Relaxed structures: P4/nmm LaSF(101) on I-42d CuInSe2(110)

3 cells of LaSF(101) on 2 of CuInSe2(110), with [10-1] along [1-10]; the film is strained by +2.0% and −4.2% in the plane and +1.1% along its normal. The learned potential PET-MAD placed the film on the substrate, for up to three pairs of terminations. DFT then relaxed up to 6 Å on each side of the interface, with the rest of the substrate held and the rest of the film rigid, and the same atoms of each slab alone.

The interface (22 Cu, 36 F, 22 In, 36 La, 36 S and 44 Se atoms), relaxed in r2SCAN+rVV10:
196
Lattice="4.7131 6.689 0 -9.4933 6.689 0 0 0 56" pbc="T T F"
Se -6.941 7.616 6.568
Se 0.162 7.616 6.568
Se -2.388 4.078 6.735
Se -4.778 10.767 6.735
In -9.012 6.515 7.439
In -1.908 6.515 7.439
Cu -6.826 9.763 7.456
Cu 0.277 9.763 7.456
Cu -6.184 6.815 8.677
Cu 0.919 6.815 8.677
Se -5.91 4.343 8.78
Se 1.193 4.343 8.78
In -1.187 3.265 8.882
In -3.577 9.954 8.882
Se -3.761 7.378 9.012
Se 3.342 7.378 9.012
Se -7.209 7.451 10.781
Se -0.106 7.451 10.781
In -4.744 3.377 10.904
In 2.359 3.377 10.904
Cu -2.399 6.683 10.888
Cu 4.705 6.683 10.888
Se -2.302 4.273 11.039
Se -4.692 10.962 11.039
Se -1.115 0.937 12.829
Se -3.506 7.626 12.829
Cu -1.195 3.345 12.953
In -5.942 6.689 12.953
In 1.161 6.689 12.953
Cu -3.585 10.034 12.953
Se 1.099 4.08 13.076
Se -1.291 10.769 13.076
Se -2.453 4.08 14.875
Se -4.843 10.769 14.875
In 0 0 14.998
Cu -4.747 3.344 14.998
Cu 2.357 3.344 14.998
In -2.39 6.689 14.998
Se -7.057 7.626 15.122
Se 0.046 7.626 15.122
Se -5.862 4.282 16.92
Se 1.241 4.282 16.92
In -1.195 3.345 17.044
Cu -5.942 6.689 17.044
Cu 1.161 6.689 17.044
In -3.585 10.034 17.044
Se -3.648 7.424 17.167
Se 3.455 7.424 17.167
Se -7.199 7.424 18.966
Se -0.096 7.424 18.966
Cu 0 0 19.09
In -4.747 3.344 19.09
In 2.357 3.344 19.09
Cu -2.39 6.689 19.09
Se -2.31 4.282 19.213
Se -4.701 10.971 19.213
Se -1.115 0.937 21.012
Se -3.506 7.626 21.012
Cu -1.195 3.345 21.135
In -5.942 6.689 21.135
In 1.161 6.689 21.135
Cu -3.585 10.034 21.135
Se 1.099 4.08 21.259
Se -1.291 10.769 21.259
Se -4.932 10.831 22.98
Cu -4.665 3.293 23.107
Se -2.368 3.99 23.113
In -2.308 6.595 23.103
Cu 2.287 3.38 23.254
In 4.611 6.737 23.251
Se 0.109 7.585 23.343
Se -7.167 7.659 23.3
Se -5.821 4.336 24.949
Se -3.967 7.387 24.939
In -3.417 9.898 24.883
Se 1.244 4.332 25.232
Cu -6.324 6.659 25.323
In -1.196 3.368 25.392
Cu 1.205 6.766 25.41
Se 3.525 7.439 25.562
Cu -2.397 6.642 26.407
In -6.752 9.798 26.941
Cu -9.052 6.59 27.125
Se -0.374 7.413 27.094
In -0.057 9.936 27.097
Se -4.424 10.805 27.066
Se -2.488 4.528 27.393
Se -6.771 7.349 27.582
S -1.402 10.819 29.026
F 2.286 3.655 29.162
S 1.726 8.495 29.301
S -4.888 12.995 29.319
F -3.372 8.084 29.546
F -0.275 5.727 29.747
La -0.905 8.146 30.25
La -4.025 10.454 30.247
La 2.091 5.948 30.394
La -4.766 6.243 30.463
La -8.059 8.294 30.502
La -1.682 3.868 30.593
F -5.659 8.44 30.942
F -2.475 6.128 31.167
F 0.692 3.811 31.299
S -7.316 5.842 31.806
S -4.246 3.655 31.869
S -1.063 1.358 31.963
S -2.752 9.056 32.501
S -5.893 11.224 32.48
S 0.384 6.829 32.6
F -4.568 6.546 33.023
F -1.415 4.267 33.103
F -7.691 8.673 33.067
La 0.982 4.257 33.889
La -2.183 6.524 33.888
La -5.33 8.759 33.894
La -5.971 4.472 34.031
La -9.141 6.691 34.046
La -2.821 2.245 34.06
F -0.422 2.271 34.845
F -3.586 4.501 34.845
F -6.751 6.731 34.845
S 2.47 6.373 35.373
S -0.694 8.603 35.373
S -3.858 10.833 35.373
S -0.774 5.154 36.084
S -3.938 7.384 36.084
S -7.103 9.613 36.084
F -2.593 2.562 36.617
F -5.757 4.792 36.617
F -8.922 7.022 36.617
La -0.217 2.593 37.423
La -3.382 4.823 37.423
La -6.546 7.053 37.423
La 0.72 7.238 37.563
La -2.444 9.467 37.563
La -5.609 11.697 37.563
F 3.097 7.266 38.372
F -0.068 9.495 38.372
F -3.232 11.725 38.372
S 1.276 4.678 38.9
S -1.888 6.908 38.9
S -5.053 9.138 38.9
S -1.968 3.459 39.611
S -5.133 5.689 39.611
S -8.297 7.918 39.611
F 0.926 7.556 40.144
F -2.238 9.786 40.144
F -5.403 12.016 40.144
La 3.302 7.587 40.95
La 0.137 9.817 40.95
La -3.027 12.047 40.95
La -0.474 5.543 41.09
La -3.639 7.772 41.09
La -6.803 10.002 41.09
F 1.903 5.571 41.899
F -1.262 7.8 41.899
F -4.426 10.03 41.899
S 0.082 2.983 42.427
S -3.082 5.213 42.427
S -6.247 7.443 42.427
S 1.551 8.453 43.138
S -1.614 10.683 43.138
S -4.778 12.912 43.138
F -0.268 5.862 43.671
F -3.433 8.091 43.671
F -6.597 10.321 43.671
La 2.138 5.916 44.466
La -1.026 8.146 44.466
La -4.191 10.375 44.466
La -1.689 3.839 44.639
La -4.854 6.068 44.639
La -8.018 8.298 44.639
F 0.722 3.902 45.443
F -2.443 6.131 45.443
F -5.607 8.361 45.443
S -1.085 1.336 46.002
S -4.25 3.566 46.002
S -7.414 5.795 46.002
S 0.394 6.799 46.617
S -2.77 9.029 46.617
S -5.935 11.258 46.617
F -1.351 4.322 47.349
F -4.516 6.552 47.349
F -7.68 8.781 47.349
La 1.01 4.311 47.944
La -2.154 6.541 47.944
La -5.319 8.771 47.944
La -2.886 2.137 48.28
La -6.05 4.367 48.28
La -9.215 6.596 48.28
F -0.337 2.396 48.951
F -3.501 4.626 48.951
F -6.666 6.856 48.951
S 2.396 6.277 49.428
S -0.769 8.506 49.428
S -3.933 10.736 49.428

The strained slab of P4/nmm LaSF(101) alone (36 F, 36 La and 36 S atoms), relaxed in r2SCAN+rVV10:
108
Lattice="4.7131 6.689 0 -9.4933 6.689 0 0 0 33.6" pbc="T T F"
S 1.655 8.59 6.639
S -1.509 10.82 6.639
S -4.672 13.051 6.639
F -0.314 5.793 7.103
F -3.477 8.023 7.103
F -6.641 10.253 7.103
La 2.229 6.044 7.779
La -0.937 8.272 7.779
La -4.1 10.504 7.779
La -1.673 3.864 8.116
La -4.837 6.094 8.116
La -8.001 8.324 8.116
F 0.681 3.844 8.698
F -2.484 6.074 8.699
F -5.648 8.304 8.698
S -1.061 1.372 9.436
S -4.225 3.602 9.436
S -7.389 5.832 9.436
S 0.413 6.827 10.054
S -2.751 9.057 10.054
S -5.915 11.287 10.054
F -1.394 4.261 10.617
F -4.558 6.49 10.617
F -7.723 8.721 10.617
La 1.007 4.312 11.414
La -2.158 6.541 11.414
La -5.322 8.771 11.413
La -2.809 2.249 11.601
La -5.974 4.479 11.602
La -9.138 6.709 11.602
F -0.409 2.293 12.387
F -3.574 4.523 12.387
F -6.738 6.752 12.387
S 2.483 6.395 12.915
S -0.681 8.625 12.915
S -3.846 10.854 12.915
S -0.761 5.176 13.625
S -3.926 7.405 13.625
S -7.09 9.635 13.625
F -2.58 2.584 14.158
F -5.745 4.814 14.158
F -8.909 7.043 14.158
La -0.205 2.615 14.964
La -3.369 4.845 14.964
La -6.534 7.074 14.964
La 0.733 7.259 15.104
La -2.432 9.489 15.104
La -5.596 11.719 15.104
F 3.109 7.287 15.914
F -0.055 9.517 15.914
F -3.219 11.747 15.914
S 1.289 4.7 16.442
S -1.876 6.93 16.442
S -5.04 9.159 16.442
S -1.956 3.481 17.152
S -5.12 5.71 17.152
S -8.284 7.94 17.152
F 0.939 7.578 17.686
F -2.226 9.808 17.686
F -5.39 12.037 17.686
La 3.314 7.609 18.492
La 0.15 9.839 18.492
La -3.015 12.068 18.492
La -0.462 5.564 18.631
La -3.626 7.794 18.631
La -6.79 10.024 18.631
F 1.915 5.592 19.441
F -1.249 7.822 19.441
F -4.414 10.052 19.441
S 0.095 3.005 19.969
S -3.07 5.235 19.969
S -6.234 7.465 19.969
S 1.563 8.475 20.679
S -1.601 10.704 20.679
S -4.766 12.934 20.679
F -0.256 5.883 21.212
F -3.42 8.113 21.212
F -6.585 10.343 21.212
La 2.151 5.938 22.007
La -1.014 8.167 22.007
La -4.178 10.397 22.007
La -1.677 3.86 22.181
La -4.841 6.09 22.181
La -8.006 8.32 22.181
F 0.734 3.923 22.985
F -2.43 6.153 22.985
F -5.595 8.383 22.985
S -1.073 1.358 23.543
S -4.237 3.587 23.543
S -7.402 5.817 23.543
S 0.407 6.821 24.158
S -2.758 9.05 24.158
S -5.922 11.28 24.158
F -1.339 4.344 24.89
F -4.503 6.573 24.89
F -7.668 8.803 24.89
La 1.023 4.333 25.485
La -2.142 6.563 25.485
La -5.306 8.792 25.485
La -2.873 2.159 25.821
La -6.038 4.388 25.821
La -9.202 6.618 25.821
F -0.324 2.418 26.493
F -3.489 4.648 26.493
F -6.653 6.877 26.493
S 2.408 6.298 26.969
S -0.756 8.528 26.969
S -3.921 10.758 26.969
